Relaxed structures from a DFT study of these cases:
- bis(ethylbenzene)molybdenum adsorbed on a full inhibitor layer of trimethoxy(propyl)silane (bound by Si(nPr)(OMe)3 + H* → SiC5H13O2* + CH4O; 2.8 per nm²) on amorphous SiO2 with 4.1 OH per nm²
- the reaction [C5H13O2Si]* + Mo(PhEt)2 → [C5H13O2Si]Mo(PhEt)* + PhEt (Mo(PhEt)2 = bis(ethylbenzene)molybdenum) at a full inhibitor layer of trimethoxy(propyl)silane (bound by Si(nPr)(OMe)3 + H* → SiC5H13O2* + CH4O; 2.8 per nm²) on amorphous SiO2 with 4.1 OH per nm²
- the reaction O-H* + Mo(PhEt)2 → O-Mo(PhEt)(PhEt·H)* (Mo(PhEt)2 = bis(ethylbenzene)molybdenum) at a full inhibitor layer of trimethoxy(propyl)silane (bound by Si(nPr)(OMe)3 + H* → SiC5H13O2* + CH4O; 2.8 per nm²) on amorphous SiO2 with 4.1 OH per nm²
- bis(ethylbenzene)molybdenum adsorbed on a full inhibitor layer of trimethoxy(propyl)silane (bound by Si(nPr)(OMe)3 + H* → SiC5H13O2* + CH4O; 2.8 per nm²), less one molecule per cell, on amorphous SiO2 with 4.1 OH per nm²
- the reaction O-H* + Mo(PhEt)2 → O-Mo(PhEt)(PhEt·H)* (Mo(PhEt)2 = bis(ethylbenzene)molybdenum) at a full inhibitor layer of trimethoxy(propyl)silane (bound by Si(nPr)(OMe)3 + H* → SiC5H13O2* + CH4O; 2.8 per nm²), less one molecule per cell, on amorphous SiO2 with 4.1 OH per nm²
- the reaction [C5H13O2Si]* + Mo(PhEt)2 → [C5H13O2Si]Mo(PhEt)* + PhEt (Mo(PhEt)2 = bis(ethylbenzene)molybdenum) at a full inhibitor layer of trimethoxy(propyl)silane (bound by Si(nPr)(OMe)3 + H* → SiC5H13O2* + CH4O; 2.8 per nm²), less one molecule per cell, on amorphous SiO2 with 4.1 OH per nm²

They can include metastable forms and reference structures, such as a clean host or a free molecule. Learned potentials proposed many of the starting structures, and made any amorphous part.

A slab (C31H68MoO66Si32), relaxed in r2SCAN+rVV10 with the first 34 atoms held:
198
Lattice="12.0481 0 0 -0.1842 12.0409 0 0 0 32.5" pbc="T T F"
H 6.495 8.504 6
H 1.397 2.37 6.221
H 5.891 4.253 6.189
H 11.44 11.547 6.236
O 0.269 11.591 6.618
O 0.771 2.226 6.933
O 8.161 3.645 7.092
H 10.633 4.226 7.212
Si 6.606 3.958 7.436
Si 6.571 8.685 7.449
Si 0.771 0.764 7.654
O 7.192 10.182 7.744
H 2.94 4.14 7.884
Si 9.444 3.98 8.027
O 5.941 2.668 8.148
O 7.549 7.546 8.092
O 5.076 8.57 8.086
O 2.237 0.405 8.21
O 6.488 5.182 8.481
O 9.145 0.083 8.704
O 11.695 0.874 8.784
O 9.067 5.368 8.81
O 3.884 10.753 8.875
O 9.703 2.679 8.951
Si 7.654 6.183 8.968
Si 7.948 10.878 9.001
Si 3.326 0.06 9.347
Si 10.2 1.178 9.301
Si 4.285 9.267 9.312
O 8.806 9.659 9.647
O 2.968 8.441 9.835
O 6.863 11.426 10.101
O 5.329 9.28 10.562
O 2.308 11.819 10.685
Si 3.011 4.304 9.327
O 3.001 5.897 9.488
O 4.472 1.164 9.663
Si 5.363 2.517 9.664
O 4.373 3.743 9.99
O 1.783 3.602 10.121
O 7.327 6.451 10.53
Si 2.833 7.031 10.595
O 6.549 2.64 10.775
O 10.345 1.097 10.902
Si 9.188 9.483 11.223
O 1.389 6.794 11.313
O 10.658 10.049 11.499
Si 1.314 3.327 11.647
O 11.742 3.277 11.569
O 4.114 7.05 11.606
O 9.016 7.968 11.739
Si 7.109 11.495 11.713
O 9.06 3.183 11.82
Si 10.473 2.346 11.925
Si 4.975 8.407 11.918
O 7.953 0.877 12.034
Si 7.596 2.446 12
Si 7.677 7.078 11.977
Si 1.98 0.313 12.11
O 8.157 10.352 12.103
O 1.986 1.943 12.18
O 0.284 11.88 12.32
O 6.407 7.96 12.518
O 1.757 4.576 12.616
Si 1.194 6.103 12.781
Si 11.4 10.662 12.798
O 5.877 11.327 12.75
O 4.011 9.292 12.863
O 7.981 5.968 13.091
O 2.706 11.642 13.24
O 0.267 9.417 13.29
O 10.719 1.844 13.427
O 7.076 2.836 13.472
O 11.774 6.006 13.479
H 9.314 3.867 13.713
O 1.94 7.203 13.733
Si 3.347 10.322 13.921
O 10.365 11.298 13.886
Si 1.136 8.517 14.315
Si 5.898 11.413 14.393
Si 10.23 0.744 14.517
O 9.27 4.25 14.598
Si 8.562 5.707 14.589
H 0.79 3.001 14.658
O 8.681 1.068 14.813
H 2.313 2.081 14.823
O 2.3 9.494 14.843
O 6.127 0.89 14.879
Si 7.324 2 14.887
O 9.741 6.793 14.923
H 5.532 7.9 14.911
O 4.483 10.836 14.924
Si 11.322 6.501 14.987
O 7.049 10.489 15.048
C 1.644 2.797 15.311
O 0.062 7.897 15.352
H 9.651 9.367 15.432
H 2.19 3.729 15.469
O 7.442 5.856 15.745
O 11.061 0.923 15.877
C 5.451 7.993 15.996
O 11.741 5.449 16.147
H 7.395 6.752 16.136
O 7.196 2.901 16.153
H 4.698 8.741 16.242
H 4.971 4.489 16.31
H 5.15 7.032 16.41
O 0.991 11.66 16.424
C 9.818 9.483 16.503
H 4.372 2.053 16.608
O 1.205 2.322 16.571
H 2.879 7.529 16.581
O 6.727 8.341 16.556
Si 7.164 9.94 16.594
H 10.667 10.151 16.652
Si 0.335 0.976 16.824
H 10.037 8.511 16.939
H 2.519 10.39 16.88
H 3.141 0.06 16.958
O 8.674 10.051 17.148
C 2.167 11.373 17.171
C 4.903 4.045 17.302
H 1.528 8.268 17.378
C 4.387 2.718 17.464
H 9.426 4.853 17.457
C 2.376 7.6 17.548
H 5.038 10.731 17.495
H 9.545 2.363 17.602
H 2.547 5.416 17.559
H 6.254 11.969 17.602
Si 0.139 5.737 17.698
C 6.089 10.895 17.759
Mo 6.89 3.653 17.991
C 1.902 6.199 17.968
C 8.844 4.336 18.204
O 11.2 6.941 18.22
H 1.967 11.372 18.249
H 3.632 9.232 18.277
H 5.245 5.891 18.412
H 9.904 11.942 18.43
C 9.153 2.856 18.489
O 11.888 4.373 18.548
C 5.014 4.834 18.515
H 8.737 6.943 18.494
C 11.961 0.965 18.62
C 3.299 8.238 18.578
C 3.924 2.296 18.681
H 4.191 7.632 18.749
H 3.57 1.277 18.786
H 11.556 1.952 18.847
H 0.172 8.652 18.817
H 11.254 10.923 18.836
H 7.795 1.09 18.928
C 7.887 2.165 19.028
H 7.065 6.884 19.012
C 10.808 11.902 19.046
H 2.021 6.094 19.054
H 0.846 0.903 19.193
C 8.152 5.042 19.24
C 11.487 7.932 19.19
C 6.322 10.531 19.231
H 9.899 2.829 19.292
C 8.077 6.548 19.269
H 10.564 8.47 19.41
H 6.205 9.449 19.366
H 2.785 8.343 19.539
H 7.361 10.754 19.496
C 4.317 4.441 19.714
C 3.812 3.175 19.799
H 5.651 0.308 20.041
C 11.829 4.436 19.962
H 4.336 11.001 19.96
C 7.213 2.886 20.064
H 11.864 7.494 20.121
C 7.408 4.279 20.177
C 5.376 11.268 20.17
H 10.867 4.846 20.293
H 11.937 3.423 20.357
H 0.591 5.044 20.385
C 10.426 11.977 20.518
H 3.401 6.153 20.577
C 8.453 7.138 20.628
H 8.419 8.23 20.596
H 10.107 0.88 20.744
H 6.462 2.412 20.688
H 3.322 2.824 20.698
C 4.203 5.448 20.825
H 5.11 6.065 20.827
H 9.749 11.166 20.8
H 6.786 4.811 20.887
H 9.458 6.835 20.927
H 5.579 11.03 21.217
H 11.31 11.913 21.158
H 7.764 6.808 21.409
C 3.957 4.884 22.217
H 2.988 4.386 22.283
H 4.723 4.154 22.49
H 3.968 5.683 22.96

A slab (C31H68MoO66Si32), relaxed in r2SCAN+rVV10 with the first 34 atoms held:
198
Lattice="12.0481 0 0 -0.1842 12.0409 0 0 0 32.5" pbc="T T F"
H 6.495 8.504 6
H 1.397 2.37 6.221
H 5.891 4.253 6.189
H 11.44 11.547 6.236
O 0.269 11.591 6.618
O 0.771 2.226 6.933
O 8.161 3.645 7.092
H 10.633 4.226 7.212
Si 6.606 3.958 7.436
Si 6.571 8.685 7.449
Si 0.771 0.764 7.654
O 7.192 10.182 7.744
H 2.94 4.14 7.884
Si 9.444 3.98 8.027
O 5.941 2.668 8.148
O 7.549 7.546 8.092
O 5.076 8.57 8.086
O 2.237 0.405 8.21
O 6.488 5.182 8.481
O 9.145 0.083 8.704
O 11.695 0.874 8.784
O 9.067 5.368 8.81
O 3.884 10.753 8.875
O 9.703 2.679 8.951
Si 7.654 6.183 8.968
Si 7.948 10.878 9.001
Si 3.326 0.06 9.347
Si 10.2 1.178 9.301
Si 4.285 9.267 9.312
O 8.806 9.659 9.647
O 2.968 8.441 9.835
O 6.863 11.426 10.101
O 5.329 9.28 10.562
O 2.308 11.819 10.685
Si 3.011 4.305 9.327
O 3.002 5.897 9.488
O 4.472 1.163 9.662
Si 5.363 2.517 9.665
O 4.373 3.742 9.99
O 1.782 3.605 10.122
O 7.328 6.451 10.53
Si 2.833 7.031 10.595
O 6.549 2.639 10.777
O 10.346 1.098 10.902
Si 9.189 9.483 11.221
O 1.391 6.794 11.315
O 10.659 10.051 11.492
Si 1.312 3.329 11.647
O 11.741 3.278 11.571
O 4.115 7.05 11.605
O 9.018 7.968 11.738
Si 7.111 11.494 11.713
O 9.06 3.182 11.825
Si 10.473 2.345 11.927
Si 4.977 8.406 11.918
O 7.957 0.875 12.03
Si 7.596 2.443 12.001
Si 7.679 7.078 11.977
Si 1.981 0.315 12.11
O 8.158 10.351 12.102
O 1.985 1.944 12.178
O 0.286 11.878 12.322
O 6.408 7.959 12.519
O 1.755 4.576 12.617
Si 1.193 6.103 12.783
Si 11.401 10.659 12.793
O 5.883 11.328 12.755
O 4.013 9.293 12.861
O 7.984 5.968 13.092
O 2.712 11.647 13.238
O 0.267 9.412 13.281
O 10.723 1.839 13.427
O 7.074 2.828 13.474
O 11.772 6.009 13.48
H 9.308 3.869 13.714
O 1.941 7.201 13.736
Si 3.349 10.324 13.917
O 10.365 11.291 13.881
Si 1.135 8.518 14.311
Si 5.902 11.409 14.399
Si 10.232 0.737 14.514
O 9.266 4.248 14.6
Si 8.559 5.706 14.593
H 0.779 3.001 14.661
O 8.684 1.061 14.809
H 2.298 2.074 14.819
O 2.298 9.498 14.835
O 6.133 0.885 14.891
Si 7.33 1.995 14.89
O 9.74 6.789 14.931
H 5.458 7.906 14.935
O 4.484 10.833 14.923
Si 11.323 6.505 14.988
O 7.047 10.479 15.057
C 1.634 2.793 15.31
O 0.061 7.902 15.35
H 9.632 9.333 15.446
H 2.186 3.721 15.467
O 7.43 5.856 15.741
O 11.062 0.908 15.875
C 5.401 7.993 16.022
O 11.748 5.456 16.147
H 7.368 6.755 16.125
O 7.212 2.899 16.155
H 4.998 4.534 16.299
H 4.66 8.745 16.289
H 5.1 7.031 16.437
O 1.008 11.66 16.401
C 9.807 9.469 16.514
H 4.371 2.102 16.554
O 1.197 2.317 16.57
H 2.769 7.743 16.636
O 6.691 8.329 16.559
Si 7.147 9.923 16.602
H 10.64 10.162 16.644
Si 0.34 0.963 16.817
H 3.169 0.063 16.882
H 2.534 10.394 16.875
H 10.059 8.511 16.963
C 2.196 11.391 17.136
O 8.655 10.014 17.164
C 4.917 4.077 17.283
C 4.387 2.752 17.421
H 2.582 5.535 17.419
H 9.443 4.912 17.466
H 5.024 10.736 17.494
H 9.587 2.421 17.604
C 2.315 7.699 17.627
H 1.431 8.34 17.562
H 6.252 11.962 17.597
Si 0.166 5.738 17.693
C 6.075 10.891 17.762
C 1.925 6.243 17.933
Mo 6.91 3.688 17.978
C 8.86 4.385 18.207
O 11.22 6.933 18.222
H 2.015 11.426 18.217
H 5.244 5.911 18.423
H 3.562 9.303 18.427
H 9.969 11.808 18.412
C 9.183 2.908 18.49
O 11.954 4.359 18.53
C 5.019 4.851 18.507
C 11.967 0.929 18.613
C 3.906 2.315 18.626
H 8.825 6.988 18.577
H 3.534 1.302 18.708
H 4.189 7.686 18.733
C 3.274 8.277 18.661
H 11.509 1.891 18.844
H 11.372 10.863 18.835
H 7.828 1.131 18.902
H 7.105 6.925 18.865
C 7.918 2.205 19.012
H 2.107 6.039 18.995
C 10.87 11.817 19.034
H 0.852 0.912 19.19
C 8.16 5.085 19.241
C 6.298 10.54 19.237
H 9.922 2.885 19.299
C 8.072 6.594 19.261
H 10.652 8.542 19.337
C 11.408 7.755 19.359
H 0.348 8.225 19.361
H 6.152 9.464 19.387
H 7.342 10.74 19.503
C 4.321 4.437 19.698
H 2.814 8.286 19.654
C 3.805 3.174 19.759
C 11.96 4.375 19.945
H 5.676 0.351 20.02
C 7.228 2.917 20.046
H 4.324 11.077 19.954
C 7.415 4.312 20.169
C 5.371 11.316 20.164
H 0.104 3.361 20.302
H 10.991 4.711 20.333
H 11.288 7.187 20.286
H 0.7 5.023 20.351
C 10.468 11.882 20.503
H 3.362 6.099 20.615
H 8.295 8.289 20.593
H 10.093 0.757 20.713
H 6.473 2.437 20.659
H 3.315 2.81 20.653
C 8.256 7.199 20.652
C 4.2 5.424 20.827
H 5.08 6.077 20.814
H 9.834 11.036 20.783
H 6.787 4.835 20.878
H 9.178 6.848 21.119
H 5.563 11.087 21.215
H 11.347 11.874 21.153
H 7.433 6.936 21.319
C 4.015 4.825 22.214
H 3.075 4.276 22.292
H 4.823 4.131 22.457
H 4 5.61 22.972

A slab (C15H48O66Si32), relaxed in r2SCAN+rVV10 with the first 34 atoms held:
161
Lattice="12.0481 0 0 -0.1842 12.0409 0 0 0 30" pbc="T T F"
H 6.495 8.504 6
H 1.397 2.37 6.221
H 5.891 4.253 6.189
H 11.44 11.547 6.235
O 0.269 11.591 6.618
O 0.771 2.226 6.933
O 8.161 3.645 7.092
H 10.633 4.226 7.212
Si 6.606 3.958 7.436
Si 6.571 8.685 7.449
Si 0.771 0.764 7.654
O 7.192 10.182 7.744
H 2.94 4.14 7.884
Si 9.444 3.98 8.027
O 5.941 2.668 8.148
O 7.549 7.546 8.092
O 5.076 8.57 8.086
O 2.237 0.405 8.21
O 6.488 5.182 8.481
O 9.145 0.083 8.704
O 11.695 0.874 8.784
O 9.067 5.368 8.81
O 3.884 10.753 8.875
O 9.703 2.679 8.951
Si 7.654 6.183 8.968
Si 7.948 10.878 9.001
Si 3.326 0.06 9.346
Si 10.2 1.178 9.301
Si 4.285 9.267 9.312
O 8.806 9.659 9.647
O 2.968 8.441 9.835
O 6.863 11.426 10.101
O 5.329 9.28 10.562
O 2.308 11.819 10.685
Si 3.018 4.305 9.329
O 3.028 5.898 9.482
O 4.475 1.16 9.663
Si 5.364 2.513 9.663
O 4.378 3.738 9.993
O 1.791 3.614 10.134
O 7.317 6.455 10.526
Si 2.844 7.029 10.59
O 6.555 2.633 10.772
O 10.343 1.086 10.9
Si 9.199 9.475 11.215
O 1.401 6.785 11.297
O 10.675 10.026 11.482
O 11.74 3.27 11.56
O 4.117 7.055 11.611
Si 1.311 3.33 11.656
O 9.02 7.961 11.727
Si 7.113 11.476 11.721
O 9.064 3.161 11.84
Si 10.486 2.326 11.928
Si 4.972 8.416 11.922
O 7.959 0.86 12.027
Si 7.597 2.423 11.994
Si 7.672 7.088 11.969
Si 1.974 0.312 12.11
O 8.172 10.343 12.1
O 1.978 1.942 12.189
O 0.28 11.868 12.307
O 6.407 7.97 12.518
O 1.738 4.575 12.634
Si 1.191 6.112 12.77
Si 11.41 10.639 12.784
O 5.913 11.307 12.799
O 4.001 9.311 12.856
O 7.986 5.974 13.074
O 2.689 11.639 13.247
O 0.285 9.405 13.283
O 10.753 1.813 13.419
O 11.753 6.061 13.421
O 7.055 2.79 13.47
H 9.33 3.853 13.583
O 1.949 7.201 13.726
Si 3.332 10.323 13.934
O 10.366 11.264 13.867
Si 1.141 8.507 14.323
Si 5.913 11.352 14.45
Si 10.263 0.712 14.505
O 9.313 4.199 14.485
Si 8.609 5.657 14.54
H 4.974 8.204 14.736
O 8.716 1.059 14.805
H 1.054 2.688 14.797
Si 7.349 1.953 14.867
O 9.747 6.751 14.94
O 2.291 9.496 14.866
O 4.462 10.838 14.939
O 6.197 0.821 14.965
Si 11.341 6.485 14.965
H 2.32 1.457 15.073
O 6.994 10.358 15.121
O 0.07 7.88 15.354
C 1.821 2.337 15.492
H 5.027 6.633 15.539
H 9.56 9.314 15.488
H 2.564 3.125 15.621
O 7.481 5.603 15.696
C 5.123 7.707 15.69
O 11.091 0.861 15.858
O 11.807 5.365 16.02
H 7.169 6.476 16.033
H 7.249 3.848 16.086
O 7.195 2.88 16.159
O 6.437 7.974 16.193
H 2.711 5.415 16.359
H 4.36 8.042 16.397
Si 6.924 9.524 16.548
C 9.655 9.414 16.569
O 1.249 2.05 16.762
H 10.176 10.346 16.792
O 0.762 11.422 16.776
Si 0.196 0.829 17.003
H 10.23 8.578 16.958
H 9.378 3.736 17.15
O 8.383 9.419 17.211
H 2.345 10.196 17.184
H 5.019 5.412 17.377
C 2.835 5.572 17.436
H 4.767 10.332 17.387
H 9.137 0.262 17.523
H 2.647 11.908 17.533
H 2.845 6.658 17.58
C 1.899 11.109 17.575
H 4.183 3.9 17.721
Si -0.053 5.4 17.666
H 0.538 8.613 17.755
C 5.793 10.344 17.764
H 6.085 11.401 17.775
C 4.163 4.978 17.896
H 9.19 5.323 17.944
H 1.708 3.857 18.103
C 9.584 4.308 18.056
O 11.516 6.889 18.147
C 1.656 4.948 18.19
O 10.983 4.316 18.323
C 9.149 0.357 18.611
C 0.263 7.97 18.595
H 1.613 10.946 18.62
C 11.611 1.023 18.725
H 5.63 7.665 18.682
H 8.847 1.38 18.848
H 11.276 2.059 18.844
H 9.078 3.833 18.897
H 4.307 5.141 18.967
H 4.098 8.486 18.987
H 10.616 11.057 18.953
H 8.211 11.718 19.011
H 1.174 7.623 19.095
C 10.522 0.048 19.195
C 5.833 9.772 19.19
H 1.746 5.165 19.262
C 5.143 8.417 19.305
H 11.728 8.555 19.307
H 0.449 0.935 19.368
H 6.87 9.684 19.527
H 5.348 10.48 19.869
H 10.457 0.091 20.287
H 5.152 8.053 20.334

A slab (C23H58MoO66Si32), relaxed in r2SCAN+rVV10 with the first 34 atoms held:
180
Lattice="12.0481 0 0 -0.1842 12.0409 0 0 0 32.5" pbc="T T F"
H 6.495 8.504 6
H 1.397 2.37 6.221
H 5.891 4.253 6.189
H 11.44 11.547 6.236
O 0.269 11.591 6.618
O 0.771 2.226 6.933
O 8.161 3.645 7.092
H 10.633 4.226 7.212
Si 6.606 3.958 7.436
Si 6.571 8.685 7.449
Si 0.771 0.764 7.654
O 7.192 10.182 7.744
H 2.94 4.14 7.884
Si 9.444 3.98 8.027
O 5.941 2.668 8.148
O 7.549 7.546 8.092
O 5.076 8.57 8.086
O 2.237 0.405 8.21
O 6.488 5.182 8.481
O 9.145 0.083 8.704
O 11.695 0.874 8.784
O 9.067 5.368 8.81
O 3.884 10.753 8.875
O 9.703 2.679 8.951
Si 7.654 6.183 8.968
Si 7.948 10.878 9.001
Si 3.326 0.06 9.347
Si 10.2 1.178 9.301
Si 4.285 9.267 9.312
O 8.806 9.659 9.647
O 2.968 8.441 9.835
O 6.863 11.426 10.101
O 5.329 9.28 10.562
O 2.308 11.819 10.685
Si 3.016 4.302 9.33
O 3.043 5.897 9.47
O 4.478 1.157 9.664
Si 5.367 2.512 9.664
O 4.372 3.73 9.996
O 1.782 3.626 10.142
O 7.314 6.462 10.522
Si 2.858 7.025 10.581
O 6.562 2.642 10.769
O 10.342 1.079 10.903
Si 9.194 9.48 11.217
O 1.413 6.778 11.281
O 10.672 10.033 11.475
O 11.751 3.235 11.605
O 4.128 7.05 11.603
Si 1.32 3.323 11.666
O 9.02 7.964 11.731
Si 7.105 11.482 11.72
O 9.079 3.152 11.857
Si 4.978 8.413 11.924
O 7.953 0.866 12.03
Si 10.489 2.295 11.96
Si 7.601 2.431 11.996
Si 7.671 7.091 11.964
Si 1.982 0.308 12.111
O 8.165 10.348 12.1
O 2.009 1.939 12.185
O 0.278 11.886 12.313
O 6.413 7.973 12.52
O 1.737 4.576 12.641
Si 1.196 6.116 12.752
Si 11.413 10.643 12.774
O 5.891 11.329 12.783
O 4.013 9.288 12.876
O 7.967 5.958 13.057
O 0.315 9.42 13.249
O 2.693 11.618 13.237
O 11.74 6.085 13.368
O 10.732 1.771 13.457
O 7.058 2.818 13.468
H 9.315 3.867 13.578
O 1.94 7.202 13.719
Si 3.345 10.312 13.939
O 10.359 11.231 13.868
Si 1.147 8.521 14.304
Si 5.899 11.394 14.435
Si 10.216 0.659 14.53
O 9.309 4.221 14.478
Si 8.595 5.674 14.523
H 1.466 1.146 14.706
H 0.984 2.858 14.694
O 8.67 1.033 14.792
O 6.138 0.876 14.934
Si 7.331 1.967 14.862
Si 11.322 6.528 14.897
O 9.734 6.778 14.885
H 5.254 7.743 14.949
O 2.298 9.489 14.871
O 4.466 10.844 14.94
O 7.023 10.45 15.089
C 1.58 2.106 15.216
H 2.635 2.383 15.181
O 0.044 7.913 15.319
H 2.303 4.668 15.629
H 9.665 9.155 15.558
O 7.485 5.663 15.7
H 4.773 4.561 15.751
O 10.979 0.748 15.934
O 11.82 5.425 15.963
C 5.32 7.846 16.035
H 7.263 3.847 16.123
H 7.328 6.521 16.148
O 7.244 2.878 16.171
H 2.908 6.121 16.371
O 6.659 8.188 16.417
H 4.603 8.598 16.372
C 2.801 5.041 16.528
H 5.071 6.892 16.497
O 1.156 2.016 16.572
C 9.761 9.314 16.632
Si 7.079 9.784 16.607
C 4.174 4.396 16.65
H 4.086 3.317 16.801
H 10.588 10.005 16.807
O 0.764 11.387 16.762
H 10.44 3.192 16.894
Si 0.17 0.777 16.992
H 9.967 8.364 17.138
H 2.436 10.259 17.108
O 8.577 9.879 17.18
H 9.231 4.456 17.254
H 4.986 10.827 17.383
H 4.73 4.793 17.503
Si 0.183 5.385 17.543
C 1.947 11.138 17.523
H 2.642 11.983 17.465
C 9.991 3.805 17.677
C 1.909 4.774 17.753
H 1.795 7.749 17.839
H 0.346 8.793 17.82
C 5.997 10.714 17.787
H 6.419 11.728 17.799
H 1.876 3.699 17.943
H 9.142 0.538 18.022
O 10.993 4.625 18.322
O -0.017 6.831 18.329
C 0.847 7.977 18.338
H 9.541 3.183 18.445
H 7.051 5.146 18.442
H 2.338 5.24 18.648
H 7.707 7.51 18.596
H 1.704 10.951 18.574
C 11.789 0.994 18.773
H 5.366 8.112 18.765
H 10.777 11.026 18.93
H 11.467 2.018 18.983
H 3.992 9.198 19.027
C 9.334 0.388 19.088
C 5.93 10.16 19.221
H 0.705 0.894 19.289
C 10.595 12.024 19.346
H 1.03 8.246 19.377
C 5.008 8.956 19.357
H 8.463 11.662 19.444
C 7.165 4.979 19.521
C 8.26 7.28 19.502
H 9.295 9.199 19.547
H 9.099 1.319 19.611
H 7.576 3.969 19.636
Mo 10.249 6.374 19.606
H 6.928 9.884 19.572
H 5.122 4.267 19.817
H 5.579 10.955 19.887
H 5.326 6.013 20.047
C 9.169 8.241 20.039
C 8.133 5.981 20.081
C 5.795 5.039 20.201
H 4.955 8.621 20.394
H 10.75 11.929 20.424
C 8.922 5.66 21.222
C 9.949 7.908 21.178
H 5.897 4.893 21.278
H 8.874 4.66 21.642
H 10.676 8.613 21.566
C 9.836 6.612 21.753
H 10.49 6.33 22.57
